Relaxed surfaces of MnIrAl (I4/mmm)

Miller indices refer to the conventional cell with roughly a = 4.1 Å, c = 20.0 Å. A slab's termination, or an adsorbate's site, needn't be the most stable one. Unless it was free, the lattice is the bulk crystal's, which may come from another functional.

A (116) slab (40 Al, 40 Ir and 40 Mn atoms), relaxed in r2SCAN with the first 24 atoms held:
120
Lattice="11.5476 0 0 -5.8658 13.2284 0 0 0 23.3102" pbc="T T F"
Ir 2.935 4.246 11.524
Ir 8.709 4.246 11.524
Al 1.475 2.143 11.571
Al 4.38 2.129 11.582
Al 7.249 2.143 11.571
Al 10.154 2.129 11.582
Mn -0.016 4.415 11.587
Mn 5.758 4.415 11.587
Mn -1.416 6.603 11.648
Mn 4.358 6.603 11.648
Mn -2.93 8.863 11.624
Mn 2.844 8.863 11.624
Ir -5.807 13.213 11.626
Ir -0.033 13.213 11.626
Ir 2.945 0.015 11.651
Ir 8.719 0.015 11.651
Mn 1.501 6.584 11.672
Mn 7.275 6.584 11.672
Al -4.357 11.097 11.691
Al -1.455 11.09 11.705
Al 1.416 11.097 11.691
Al 4.318 11.09 11.705
Ir 0.02 8.955 11.787
Ir 5.794 8.955 11.787
Al -1.503 5.982 7.067
Al 1.493 5.998 7.083
Al 4.271 5.982 7.067
Al 7.266 5.998 7.083
Mn -0.066 8.234 7.236
Mn 5.707 8.234 7.236
Mn -3.026 12.802 7.219
Mn 2.748 12.802 7.219
Al 4.417 1.837 7.258
Al 10.191 1.837 7.258
Al 1.385 1.851 7.252
Al 7.159 1.851 7.252
Ir 0.009 3.964 7.349
Ir 5.783 3.964 7.349
Mn -4.32 10.45 7.269
Mn -1.5 10.5 7.257
Mn 1.453 10.45 7.269
Mn 4.274 10.5 7.257
Ir 2.897 3.916 7.354
Ir 8.671 3.916 7.354
Ir -2.891 8.129 7.453
Ir 2.883 8.129 7.453
Ir -0.06 12.789 7.494
Ir 5.714 12.789 7.494
Ir 2.916 1.848 9.431
Ir 8.69 1.848 9.431
Al 1.469 4.033 9.38
Al 7.243 4.033 9.38
Al -1.435 4.053 9.371
Al 4.338 4.053 9.371
Ir 0.038 6.191 9.401
Ir 5.812 6.191 9.401
Mn 2.846 6.309 9.407
Mn 8.619 6.309 9.407
Mn -0.062 10.765 9.424
Mn 5.712 10.765 9.424
Ir 0.028 1.932 9.487
Ir 5.801 1.932 9.487
Mn -1.378 8.484 9.533
Mn 1.409 8.501 9.511
Mn 4.395 8.484 9.533
Mn 7.183 8.501 9.511
Al -4.38 13.004 9.516
Al -1.501 13.012 9.495
Al 1.394 13.004 9.516
Al 4.273 13.012 9.495
Ir -2.896 10.835 9.599
Ir 2.878 10.835 9.599
Al 4.397 0.227 13.748
Al 10.171 0.227 13.748
Ir 0.077 2.355 13.704
Ir 5.851 2.355 13.704
Al 1.526 0.216 13.753
Al 7.3 0.216 13.753
Mn 2.908 2.512 13.799
Mn 8.682 2.512 13.799
Mn -1.371 4.686 13.807
Mn 1.522 4.706 13.77
Mn 4.402 4.686 13.807
Mn 7.295 4.706 13.77
Mn -0.016 6.971 13.845
Mn 5.758 6.971 13.845
Ir -2.892 11.305 13.782
Ir 2.882 11.305 13.782
Ir -0.005 11.386 13.844
Ir 5.769 11.386 13.844
Ir -2.853 7.024 13.94
Ir 2.921 7.024 13.94
Al -1.451 9.196 13.894
Al 1.463 9.192 13.915
Al 4.323 9.196 13.894
Al 7.237 9.192 13.915
Ir 2.986 0.453 15.754
Ir 8.76 0.453 15.754
Ir 0.089 5.169 15.887
Ir 5.863 5.169 15.887
Ir -2.868 9.328 15.945
Ir 2.906 9.328 15.945
Ir 0.007 9.377 15.925
Ir 5.78 9.377 15.925
Mn 0.085 0.543 15.978
Mn 5.858 0.543 15.978
Mn 1.59 2.796 16.041
Mn 4.475 2.839 16.042
Mn 7.363 2.796 16.041
Mn 10.249 2.839 16.042
Mn 2.872 5.113 15.974
Mn 8.646 5.113 15.974
Al -4.255 11.451 16.023
Al -1.508 11.453 16.026
Al 1.519 11.451 16.023
Al 4.266 11.453 16.026
Al -1.36 7.306 16.223
Al 1.413 7.328 16.216
Al 4.414 7.306 16.223
Al 7.187 7.328 16.216

A (116) slab (40 Al, 40 Ir and 40 Mn atoms, net moment 0.8 μB), relaxed in r2SCAN with the first 48 atoms held:
120
Lattice="11.5476 0 0 -5.8658 13.2284 0 0 0 25.3298" pbc="T T F"
Ir 0.018 6.136 11.524
Ir 5.792 6.136 11.524
Ir 2.916 1.874 11.626
Ir 8.69 1.874 11.626
Al -1.442 4.034 11.571
Al 1.463 4.02 11.582
Al 4.332 4.034 11.571
Al 7.237 4.02 11.582
Mn 2.841 6.305 11.587
Mn 8.615 6.305 11.587
Mn 1.44 8.493 11.648
Mn 7.214 8.493 11.648
Mn -0.073 10.753 11.624
Mn 5.701 10.753 11.624
Ir 0.028 1.905 11.651
Ir 5.802 1.905 11.651
Mn -1.416 8.474 11.672
Mn 4.358 8.474 11.672
Al -4.372 12.981 11.705
Al -1.501 12.988 11.691
Al 1.401 12.981 11.705
Al 4.273 12.988 11.691
Ir -2.897 10.845 11.787
Ir 2.877 10.845 11.787
Ir 2.935 4.246 13.706
Ir 8.709 4.246 13.706
Ir 2.945 0.015 13.833
Ir 8.719 0.015 13.833
Al 1.475 2.143 13.753
Al 4.38 2.129 13.764
Al 7.249 2.143 13.753
Al 10.154 2.129 13.764
Mn -0.016 4.415 13.769
Mn 5.758 4.415 13.769
Mn -1.416 6.603 13.83
Mn 4.358 6.603 13.83
Mn -2.93 8.863 13.806
Mn 2.844 8.863 13.806
Ir -5.807 13.213 13.808
Ir -0.033 13.213 13.808
Mn 1.501 6.584 13.854
Mn 7.275 6.584 13.854
Al -4.357 11.097 13.873
Al -1.455 11.09 13.887
Al 1.416 11.097 13.873
Al 4.318 11.09 13.887
Ir 0.02 8.955 13.968
Ir 5.794 8.955 13.968
Al -1.419 7.929 7.088
Al 1.356 7.912 7.085
Al 4.352 7.889 7.086
Al 7.116 7.865 7.075
Mn -0.031 1.486 7.215
Al -1.51 3.778 7.248
Al 1.489 3.774 7.249
Mn -2.97 10.148 7.224
Mn 2.759 10.182 7.221
Mn -4.445 12.353 7.235
Al 4.237 3.683 7.31
Al 7.288 3.701 7.312
Ir 5.749 5.765 7.342
Mn 4.314 12.347 7.266
Mn -1.509 12.47 7.295
Mn 1.318 12.567 7.297
Ir -0.02 5.852 7.37
Ir 2.871 5.865 7.352
Ir 8.646 5.87 7.354
Ir 2.724 1.469 7.518
Ir 8.818 1.476 7.515
Ir 5.734 10.014 7.452
Ir -0.048 10.099 7.47
Al 4.393 1.637 9.395
Al 7.185 1.652 9.404
Ir 5.775 3.733 9.437
Ir -0.001 3.757 9.432
Al -1.454 5.929 9.389
Al 4.333 5.922 9.379
Al 7.187 5.94 9.369
Al 1.429 5.951 9.378
Ir -2.892 8.077 9.4
Ir 2.902 8.085 9.403
Mn -0.074 8.212 9.405
Mn 5.703 8.21 9.414
Mn -3 12.673 9.434
Mn 2.798 12.67 9.432
Al 1.441 1.692 9.55
Ir 2.886 3.824 9.493
Ir 8.661 3.82 9.491
Mn -4.291 10.381 9.531
Mn -1.528 10.388 9.522
Mn 1.489 10.373 9.536
Mn 4.259 10.401 9.503
Al 10.133 1.676 9.551
Ir -0.039 12.683 9.609
Ir 5.735 12.734 9.598
Ir 0.065 2.365 15.76
Ir 5.847 2.355 15.759
Ir 2.948 7.08 15.93
Ir -0.007 11.234 15.937
Ir 5.768 11.242 15.938
Ir -2.907 11.281 15.921
Ir 2.873 11.283 15.919
Al 1.452 0.134 16.023
Al 4.462 0.127 16.024
Al 7.222 0.127 16.024
Al 10.24 0.129 16.023
Mn 8.717 2.444 15.99
Mn 2.946 2.451 15.986
Mn 1.559 4.739 16.035
Mn 7.308 4.686 15.99
Mn -0.012 7.035 16.012
Mn 5.714 7.028 15.988
Ir -2.775 7.102 15.96
Mn -1.341 4.72 16.067
Mn 4.462 4.703 16.066
Al -1.491 9.243 16.217
Al 1.513 9.223 16.211
Al 4.282 9.237 16.208
Al 7.265 9.216 16.219
Mn 7.553 6.499 17.978

A (101) slab (16 Al, 16 Ir and 16 Mn atoms, net moment 0.2 μB), relaxed in r2SCAN with the first 21 atoms held:
48
Lattice="4.0613 0 0 2.0307 10.2071 0 0 0 29.9868" pbc="T T F"
Ir 2.031 6.981 11.484
Al 4.061 5.414 11.788
Ir 2.031 3.896 12.145
Mn 4.061 2.07 12.512
Ir 2.031 0.242 12.899
Al 2.031 8.915 13.169
Ir 4.061 7.354 13.501
Al 2.031 5.835 13.823
Mn 4.061 4.126 14.102
Mn 2.031 2.49 14.565
Mn 4.061 0.81 14.787
Al 4.061 9.329 15.2
Ir 2.031 7.807 15.504
Al 4.061 6.24 15.808
Ir 2.031 4.722 16.165
Mn 4.061 2.896 16.532
Ir 2.031 1.068 16.919
Al 2.031 9.741 17.188
Ir 4.061 8.18 17.521
Al 2.031 6.661 17.842
Mn 4.061 4.952 18.122
Al 4.061 7.554 7.215
Ir 2.031 6.055 7.514
Al 4.061 4.483 7.591
Mn 4.061 1.208 8.284
Ir 2.031 3.071 8.312
Al 2.031 8.115 8.985
Ir 4.061 9.634 8.969
Ir 4.061 6.52 9.522
Al 2.031 5.034 9.802
Mn 4.061 3.302 10.058
Mn 2.031 1.664 10.558
Mn 2.031 10.179 10.731
Al 4.061 8.48 11.173
Mn 2.031 3.281 18.633
Mn 4.061 1.587 18.858
Al 4.061 10.126 19.27
Ir 2.031 8.635 19.497
Al 4.061 7.099 19.82
Ir 2.031 5.588 20.135
Mn 4.061 3.721 20.515
Ir 2.031 1.814 21.011
Al 4.061 0.232 21.34
Ir 4.061 8.911 21.55
Al 2.031 7.558 21.926
Mn 4.061 5.832 22.088
Mn 2.031 4.162 22.339
Mn 4.061 2.473 22.714

A (001) slab (16 Al, 16 Ir and 16 Mn atoms), relaxed in r2SCAN with the first 24 atoms held:
48
Lattice="4.0613 0 0 0 8.2079 0 0 0 32.6256" pbc="T T F"
Al 0 2.058 12.041
Al 2.031 4.085 12.045
Al 0 6.162 12.041
Al 2.031 8.189 12.045
Ir 0 0.025 13.603
Ir 0 4.129 13.603
Mn 2.031 1.988 13.772
Mn 2.031 6.092 13.772
Mn 2.031 0.017 15.466
Mn 0 2.112 15.467
Mn 2.031 4.121 15.466
Mn 0 6.216 15.467
Mn 2.031 1.991 17.158
Mn 2.031 6.095 17.158
Ir 0 0.028 17.334
Ir 0 4.132 17.334
Al 0 2.056 18.895
Al 2.031 4.087 18.891
Al 0 6.16 18.895
Al 2.031 8.191 18.891
Ir 2.031 2.048 20.447
Ir 2.031 6.152 20.447
Ir 0 4.099 20.487
Ir 0 8.203 20.487
Mn 0 4.101 6.966
Mn 0 8.205 6.966
Ir 2.031 2.048 7.442
Ir 2.031 6.152 7.442
Al 0 2.051 8.881
Al 2.031 4.098 8.882
Al 0 6.155 8.881
Al 2.031 8.202 8.882
Ir 2.031 2.046 10.511
Ir 0 4.102 10.462
Ir 2.031 6.15 10.511
Ir 0 8.206 10.462
Al 2.031 0.004 22.041
Al 0 2.031 22.041
Al 2.031 4.108 22.041
Al 0 6.135 22.041
Ir 2.031 2.073 23.628
Ir 2.031 6.177 23.628
Mn 0 4.036 23.761
Mn 0 8.14 23.761
Mn 2.031 0.06 25.357
Mn 0 2.048 25.382
Mn 2.031 4.164 25.357
Mn 0 6.152 25.382

A (114) slab (40 Al, 40 Ir and 40 Mn atoms), relaxed in r2SCAN with the first 44 atoms held:
120
Lattice="11.8868 0 0 -2.7444 11.2167 0 0 0 26.5228" pbc="T T F"
Mn 6.366 4.512 11.386
Mn 4.994 10.12 11.386
Ir 7.184 1.675 11.528
Ir 5.812 7.284 11.528
Mn 4.574 2.515 11.836
Mn 3.202 8.123 11.836
Mn 3.882 5.286 11.864
Mn 2.51 10.894 11.864
Mn 2.809 0.641 12.19
Ir 1.965 3.342 12.159
Mn 1.437 6.25 12.19
Ir 0.593 8.95 12.159
Al 0.3 1.446 12.617
Al -0.379 4.271 12.603
Al -1.072 7.055 12.617
Al -1.751 9.879 12.603
Ir 9.842 2.35 13.084
Ir 9.122 5.145 13.065
Ir 8.47 7.958 13.084
Ir 7.75 10.753 13.065
Al 8.146 0.426 13.544
Al 7.461 3.246 13.529
Al 6.774 6.035 13.544
Al 6.089 8.855 13.529
Mn 5.657 1.335 13.886
Mn 4.284 6.944 13.886
Ir 5.103 4.107 14.027
Ir 3.731 9.715 14.027
Mn 2.493 4.947 14.336
Mn 1.12 10.555 14.336
Mn 3.173 2.109 14.363
Mn 1.8 7.718 14.363
Ir 1.256 0.165 14.659
Mn 0.728 3.073 14.689
Ir -0.116 5.773 14.659
Mn -0.645 8.681 14.689
Al 10.799 1.094 15.103
Al 10.106 3.878 15.117
Al 9.427 6.703 15.103
Al 8.734 9.487 15.117
Ir 8.413 1.968 15.565
Ir 7.761 4.782 15.584
Ir 7.041 7.577 15.565
Ir 6.388 10.39 15.584
Mn 5.611 1.417 7.276
Mn 4.239 7.026 7.276
Al 3.035 2.22 7.492
Ir 4.725 4.073 7.514
Al 2.383 4.936 7.499
Al 1.663 7.828 7.492
Ir 3.353 9.681 7.514
Al 1.011 10.544 7.499
Ir 1.541 0.305 8.122
Ir 0.789 3.092 8.132
Ir 0.169 5.913 8.122
Ir -0.583 8.7 8.132
Al 11.055 1.128 8.437
Al 10.343 4.074 8.435
Al 9.683 6.737 8.437
Al 8.97 9.683 8.435
Mn 8.479 2.112 8.751
Mn 7.106 7.72 8.751
Ir 7.904 4.879 9.07
Ir 6.532 10.488 9.07
Mn 6.731 0.123 9.371
Mn 6.037 2.853 9.415
Mn 5.359 5.731 9.371
Mn 4.665 8.462 9.415
Ir 4.101 0.903 9.703
Mn 3.517 3.818 9.699
Ir 2.729 6.511 9.703
Mn 2.145 9.427 9.699
Al 1.7 1.83 10.085
Al 0.997 4.615 10.095
Al 0.327 7.438 10.085
Al -0.375 10.223 10.095
Ir 11.167 2.7 10.572
Ir -1.341 5.524 10.596
Ir 9.795 8.309 10.572
Ir -2.713 11.132 10.596
Al 9.544 0.822 10.996
Al 8.854 3.602 11.01
Al 8.172 6.431 10.996
Al 7.482 9.211 11.01
Al 6.737 0.084 16.046
Al 5.365 5.693 16.046
Al 6.063 2.849 16.07
Al 4.691 8.457 16.07
Mn 3.572 3.772 16.424
Mn 2.199 9.38 16.424
Ir 4.327 0.925 16.499
Ir 2.955 6.534 16.499
Mn 1.753 1.736 16.764
Mn 1.041 4.54 16.802
Mn 0.381 7.345 16.764
Mn -0.332 10.149 16.802
Ir 10.968 2.589 17.178
Mn 10.424 5.449 17.166
Ir 9.595 8.197 17.178
Mn 9.052 11.057 17.166
Al 9.26 0.737 17.756
Al 8.593 3.43 17.752
Al 7.888 6.345 17.756
Al 7.22 9.039 17.752
Ir 6.898 1.568 18.041
Ir 6.251 4.404 18.014
Ir 5.526 7.177 18.041
Ir 4.879 10.012 18.014
Al 4.709 2.566 18.685
Al 4.012 5.261 18.702
Al 3.337 8.175 18.685
Al 2.639 10.869 18.702
Ir 2.297 3.322 18.764
Ir 0.925 8.931 18.764
Mn 2.893 0.628 18.868
Mn 1.521 6.236 18.868
Mn 0.4 1.348 19.185
Mn -0.175 4.093 19.202
Mn -0.973 6.957 19.185
Mn -1.547 9.701 19.202
